Relaxed surfaces of AlTiRu2 (Pmma)

Miller indices refer to the conventional cell with roughly a = 4.3 Å, b = 3.0 Å, c = 8.5 Å. A slab's termination, or an adsorbate's site, needn't be the most stable one. Unless it was free, the lattice is the bulk crystal's, which may come from another functional.

A (001) slab (2 Al, 4 Ru and 2 Ti atoms), relaxed in RPBE:
8
Lattice="3.0853 0 0 0 4.3222 0 0 0 21.24" pbc="T T F"
Ru 1.543 1.081 7.422
Al 0 3.242 7.422
Ti 0 1.081 9.451
Ru 1.543 3.242 9.574
Ru 1.543 1.081 11.666
Ti 0 3.242 11.789
Al 0 1.081 13.818
Ru 1.543 3.242 13.818

A (001) slab with CO added as an adsorbate (4 Al, 1 C, 1 O, 8 Ru and 4 Ti atoms), relaxed in RPBE with the first 8 atoms held:
18
Lattice="3.0853 4.3222 0 -3.0853 4.3222 0 0 0 21.24" pbc="T T F"
Al 0 3.242 6.172
Ru -1.543 5.403 6.172
Ru 1.543 5.403 6.172
Al 0 7.564 6.172
Ti 0 1.081 8.201
Ti 0 5.403 8.201
Ru -1.543 3.242 8.324
Ru 1.543 3.242 8.324
Ru -1.544 5.424 10.437
Ru 1.542 5.381 10.434
Ti -0.028 3.241 10.514
Ti 0.026 7.563 10.514
Ru -1.547 3.24 12.545
Al -0.001 1.082 12.581
Al -0.005 5.404 12.581
Ru 1.539 3.25 12.747
C 1.544 3.18 14.655
O 1.546 3.146 15.818

A (001) slab with CO added as an adsorbate (4 Al, 1 C, 1 O, 8 Ru and 4 Ti atoms), relaxed in RPBE with the first 8 atoms held:
18
Lattice="3.0853 4.3222 0 -3.0853 4.3222 0 0 0 21.24" pbc="T T F"
Al 0 3.242 6.172
Ru -1.543 5.403 6.172
Ru 1.543 5.403 6.172
Al 0 7.564 6.172
Ti 0 1.081 8.201
Ti 0 5.403 8.201
Ru -1.543 3.242 8.324
Ru 1.543 3.242 8.324
Ru -1.542 5.403 10.442
Ru 1.542 5.403 10.442
Ti 0 3.242 10.536
Ti 0 7.564 10.46
Al 0 0.941 12.578
Ru -1.4 3.241 12.643
Ru 1.4 3.241 12.643
Al 0 5.539 12.579
C 0 3.236 14.197
O 0 3.225 15.377
